Relaxed structures from a DFT study of the reaction Si-CH3 + H2O → Si-OH + CH4 of one molecule with one Si-CH3 bond in organosilicate glass (SiCOH) with one methyl group to three Si (modelled as Si30C10O55H30)

They can include metastable forms, forms that only their symmetry keeps from distorting, and reference structures, such as a clean host or a free molecule. Many lattices were held, and may come from another functional. Learned potentials proposed many of the starting structures, and made any amorphous part.

A cell of the film after the reaction, with the volatile product taken out (9 C, 28 H, 56 O and 30 Si atoms), relaxed in r2SCAN+rVV10:
123
Lattice="11.9381 -0.1924 -0.2767 -0.1928 12.2302 -0.2485 -0.2786 -0.251 11.684" pbc="T T T"
C 9.103 9.847 -0.261
Si 3.535 7.773 -0.21
O 2.971 9.289 -0.105
O 5.81 3.205 -0.028
O 1.251 11.233 -0.028
O 3.369 4.266 0.051
O 0.776 4.655 0.114
H 0.143 1.673 0.233
O 2.382 6.717 0.184
Si 7.399 10.329 0.21
Si 4.247 2.925 0.297
H 9.744 9.876 0.623
O 10.324 5.145 0.705
Si 2.197 5.182 0.706
O 4.804 7.527 0.741
O 7.722 4.812 0.803
O 7.381 11.758 1.013
C 0.58 1.527 1.224
O 6.786 9.218 1.227
H 1.469 2.159 1.293
Si 0.836 12.013 1.327
H 11.714 7.825 1.535
H 11.805 1.697 1.694
H 9.395 2.284 1.681
Si 9.09 4.734 1.682
O 11.538 10.983 1.709
O 4.14 2.587 1.902
Si 5.77 8.142 1.862
H 1.413 8.552 2.234
C 9.386 3.084 2.431
O 6.469 1.555 2.538
C 2.215 5.109 2.545
O 6.598 6.947 2.531
O 2.039 11.983 2.451
Si 6.839 -0.007 2.614
C 0.388 8.454 2.609
O 5.26 11.401 2.6
H 2.07 4.084 2.9
H 3.173 5.468 2.939
O 8.951 5.848 2.862
Si 11.653 9.874 2.9
H 10.351 3.082 2.95
H 1.42 5.732 2.966
O 4.841 8.831 3
Si 5.229 2.441 3.078
H 8.612 2.839 3.163
O 5.838 3.875 3.52
H 0.409 7.754 3.452
O 10.145 9.707 3.453
Si 7.753 6.634 3.611
Si 4.833 10.279 3.698
O 7.598 11.965 3.658
Si 2.073 11.526 4.015
O 8.295 8.008 4.239
O 3.363 10.58 4.265
O 0.705 10.716 4.324
O 4.564 1.777 4.397
Si 9.368 9.1 4.719
O 7.082 5.778 4.809
O 5.941 10.324 4.893
Si 6.221 4.438 4.99
Si 7.298 11.213 5.061
O 2.404 0.575 5.26
O 8.561 10.297 5.446
Si 3.706 1.416 5.72
O 10.449 8.477 5.73
O 7.146 3.315 5.758
O 4.835 4.733 5.793
O 10.079 5.933 6.084
O 7.252 0.044 6.499
O 3.256 2.754 6.513
O 0.626 7.164 6.458
Si 10.98 7.2 6.54
H 9.976 5.157 6.645
O 4.624 0.511 6.7
O 2.364 5.193 6.832
Si 3.695 4.271 6.861
H 7.368 9.114 7.245
Si 7.368 3.2 7.366
Si 1.818 6.609 7.408
Si 6.042 0.507 7.477
O 3.089 7.624 7.452
O 6.393 2.024 7.935
O 8.875 2.944 7.918
O 6.946 4.655 7.92
O 10.858 7.507 8.132
O 5.532 6.797 8.245
H 8.45 10.115 8.223
O 4.356 4.415 8.347
C 7.579 9.456 8.262
H 2.174 9.838 8.307
Si 4.284 7.795 8.539
O 4.782 9.317 8.543
O 5.778 11.744 8.493
Si 5.7 5.264 8.738
H 7.852 8.566 8.838
H 1.183 11.21 8.801
O 1.166 6.499 8.905
Si 6.071 10.213 8.989
C 2.013 10.562 9.11
H 2.907 11.183 9.185
H 10.442 0.61 9.344
H 8.695 0.319 9.418
Si 9.149 2.7 9.537
Si -0.067 7.313 9.622
C 9.512 0.924 9.827
H 3.616 1.524 9.882
O 10.357 3.663 10.027
O 3.713 7.291 9.953
O 7.793 3.116 10.33
O 6.047 5.136 10.308
O 11.087 6.174 10.379
O 0.391 8.654 10.391
O 6.131 10.234 10.612
Si 1.525 9.795 10.709
H 9.266 10.265 10.678
H 9.581 0.705 10.898
C 3.422 1.276 10.932
H 2.361 1.04 11.031
H 8.845 8.578 11.02
Si 10.975 4.727 11.085
H 4.002 0.378 11.175
Si 6.708 3.943 11.202

A cell of the film after the reaction, with the volatile product taken out (9 C, 28 H, 56 O and 30 Si atoms), relaxed in r2SCAN+rVV10:
123
Lattice="11.9381 -0.1924 -0.2767 -0.1928 12.2302 -0.2485 -0.2786 -0.251 11.684" pbc="T T T"
O 3.094 9.144 -0.258
O 5.944 3.059 -0.178
O 1.383 11.099 -0.197
O 3.498 4.112 -0.118
O 0.908 4.504 -0.055
O 2.516 6.566 0.017
Si 7.529 10.183 0.047
Si 4.381 2.775 0.137
H 0.1 1.49 0.171
Si 2.33 5.032 0.538
O 10.461 5 0.548
H 9.88 9.75 0.458
O 7.858 4.671 0.636
O 4.933 7.385 0.577
O 7.508 11.613 0.847
H 1.571 1.994 1.005
C 0.68 1.367 1.089
O 6.918 9.072 1.066
Si 0.962 11.857 1.168
H 9.542 2.142 1.523
Si 9.223 4.591 1.52
O 11.677 10.804 1.543
O 4.267 2.44 1.742
H -0.083 7.838 1.687
Si 5.9 7.997 1.698
H 0.089 1.754 1.925
H 1.552 8.377 2.114
C 9.515 2.942 2.272
O 2.168 11.833 2.289
O 6.597 1.409 2.375
C 2.342 4.957 2.376
O 6.725 6.799 2.366
O 5.388 11.255 2.437
Si 6.967 -0.153 2.45
C 0.524 8.284 2.482
H 2.209 3.929 2.727
O 9.081 5.706 2.7
H 10.472 2.946 2.806
H 3.293 5.329 2.777
H 1.536 5.569 2.793
O 4.972 8.684 2.838
Si 5.357 2.294 2.917
H 8.731 2.692 2.993
Si -0.15 9.905 3.025
H 0.539 7.595 3.335
O 10.278 9.557 3.297
O 5.966 3.729 3.359
Si 7.881 6.489 3.447
Si 4.963 10.133 3.536
O 7.728 11.819 3.492
Si 2.204 11.38 3.854
O 8.419 7.865 4.075
O 3.493 10.433 4.104
O 4.697 1.63 4.238
O 0.837 10.569 4.166
O 7.211 5.633 4.645
Si 9.493 8.953 4.559
O 6.07 10.179 4.731
Si 6.348 4.295 4.827
Si 7.427 11.069 4.897
O 2.534 0.43 5.097
O 8.69 10.153 5.284
Si 3.835 1.271 5.559
O 7.274 3.172 5.597
O 4.963 4.59 5.631
O 10.568 8.325 5.574
O 10.211 5.779 5.934
O 7.379 -0.098 6.334
O 3.384 2.612 6.348
O 0.752 7.022 6.299
Si 11.106 7.052 6.385
O 4.751 0.368 6.545
H 10.118 5 6.494
Si 3.822 4.128 6.698
O 2.491 5.051 6.669
H 7.501 8.965 7.084
Si 7.496 3.058 7.204
Si 1.947 6.468 7.246
Si 6.173 0.363 7.316
O 3.219 7.481 7.286
O 6.526 1.88 7.774
O 9.005 2.806 7.753
O 7.072 4.511 7.762
O 10.988 7.363 7.975
O 5.659 6.652 8.086
C 7.714 9.31 8.1
H 2.307 9.685 8.147
H 8.583 9.97 8.057
O 4.481 4.27 8.184
O 5.914 11.599 8.331
Si 4.414 7.655 8.374
O 4.916 9.175 8.372
Si 5.824 5.118 8.578
H 1.314 11.057 8.636
O 1.298 6.359 8.745
H 7.99 8.422 8.678
Si 6.205 10.068 8.825
C 2.144 10.411 8.947
H 3.038 11.033 9.021
H 8.839 0.174 9.199
H 10.586 0.473 9.213
Si 9.274 2.556 9.372
Si 0.063 7.169 9.464
C 9.632 0.777 9.656
H 3.773 1.358 9.725
O 3.84 7.161 9.79
O 10.482 3.516 9.869
O 6.167 4.988 10.149
O 7.916 2.972 10.163
O 11.219 6.026 10.217
O 0.518 8.511 10.234
O 6.26 10.083 10.448
Si 1.653 9.652 10.549
H 9.39 10.117 10.506
H 9.65 0.544 10.726
C 3.569 1.118 10.775
H 2.508 0.878 10.865
Si 11.107 4.579 10.923
H 8.982 8.432 10.87
H 4.149 0.224 11.031
Si 6.836 3.799 11.041
Si 3.384 7.379 11.312
C 8.956 9.455 11.261

A cell of the film after the gas was taken out (10 C, 30 H, 55 O and 30 Si atoms), relaxed in r2SCAN+rVV10:
125
Lattice="11.9381 -0.1924 -0.2767 -0.1928 12.2302 -0.2485 -0.2786 -0.251 11.684" pbc="T T T"
Si 3.564 7.678 -0.18
C 9.136 9.723 -0.204
O 3.024 9.203 -0.082
O 5.82 3.109 0.028
O 1.298 11.148 0.001
O 3.384 4.18 0.105
O 0.79 4.576 0.114
O 2.401 6.633 0.21
H 0.14 1.577 0.274
Si 7.44 10.231 0.267
Si 4.256 2.835 0.35
Si 2.201 5.101 0.732
O 10.344 5.089 0.706
H 9.777 9.74 0.681
O 7.746 4.708 0.843
O 4.821 7.428 0.785
O 7.439 11.653 1.08
C 0.594 1.432 1.258
H 1.478 2.072 1.315
O 6.808 9.119 1.272
Si 0.867 11.921 1.353
H 11.703 7.688 1.648
H 11.827 1.591 1.74
H 9.461 2.211 1.705
Si 9.129 4.656 1.694
O 11.573 10.879 1.728
Si 5.784 8.05 1.901
O 4.155 2.497 1.956
H 1.411 8.454 2.255
C 9.448 3.013 2.452
O 2.065 11.9 2.482
O 6.494 1.459 2.56
C 2.179 5.028 2.571
O 6.609 6.846 2.561
O 5.293 11.303 2.638
Si 6.871 -0.1 2.663
C 0.404 8.357 2.677
H 2.088 3.995 2.922
O 8.986 5.77 2.88
Si 11.673 9.789 2.937
H 10.413 3.016 2.97
H 3.102 5.445 2.991
H 1.337 5.601 2.972
O 4.865 8.736 3.046
Si 5.26 2.343 3.116
H 8.674 2.764 3.185
H 0.476 7.693 3.547
O 10.157 9.639 3.479
O 5.878 3.776 3.555
Si 7.775 6.544 3.625
Si 4.855 10.189 3.738
O 7.612 11.894 3.723
Si 2.095 11.446 4.045
O 8.323 7.911 4.263
O 3.382 10.495 4.296
O 4.613 1.676 4.441
O 0.723 10.643 4.354
Si 9.391 9.014 4.744
O 7.136 5.674 4.832
O 5.957 10.234 4.938
Si 6.265 4.336 5.024
Si 7.313 11.122 5.115
H 10.204 5.255 5.191
O 2.428 0.499 5.286
O 8.575 10.197 5.484
O 10.477 8.374 5.734
Si 3.735 1.325 5.756
O 7.189 3.217 5.797
O 4.883 4.648 5.825
C 10.149 5.556 6.242
O 3.298 2.672 6.54
H 9.094 5.66 6.515
O 0.714 7.131 6.467
O 7.266 -0.061 6.566
Si 11.055 7.118 6.566
O 4.63 0.401 6.741
H 10.568 4.743 6.846
Si 3.737 4.189 6.89
O 2.409 5.115 6.854
H 7.416 9.061 7.301
Si 7.396 3.085 7.408
Si 1.879 6.542 7.427
Si 6.045 0.413 7.527
O 3.17 7.531 7.482
O 6.373 1.941 7.959
O 8.876 2.755 7.978
O 6.999 4.548 7.966
O 10.95 7.53 8.144
O 5.603 6.705 8.298
C 7.624 9.403 8.318
H 2.194 9.709 8.339
H 8.488 10.071 8.278
O 4.398 4.336 8.374
Si 4.347 7.698 8.586
O 4.832 9.223 8.608
O 5.782 11.664 8.554
Si 5.75 5.165 8.777
H 1.176 11.069 8.814
O 1.212 6.435 8.919
H 7.908 8.517 8.894
Si 6.107 10.14 9.049
C 2.02 10.443 9.131
H 2.903 11.082 9.192
H 8.716 0.173 9.522
H 10.462 0.469 9.452
Si 9.157 2.556 9.595
Si -0.027 7.242 9.638
C 9.529 0.788 9.926
H 3.639 1.432 9.935
O 3.76 7.182 9.99
O 10.36 3.535 10.068
O 6.08 5.025 10.349
O 11.091 6.062 10.329
O 7.801 2.983 10.386
O 0.43 8.54 10.481
Si 1.558 9.697 10.746
H 9.313 10.135 10.738
O 6.174 10.163 10.67
H 9.593 0.587 11
C 3.429 1.188 10.983
H 2.364 0.962 11.068
Si 10.987 4.636 11.078
H 8.862 8.455 11.076
H 3.997 0.284 11.235
Si 6.726 3.831 11.248
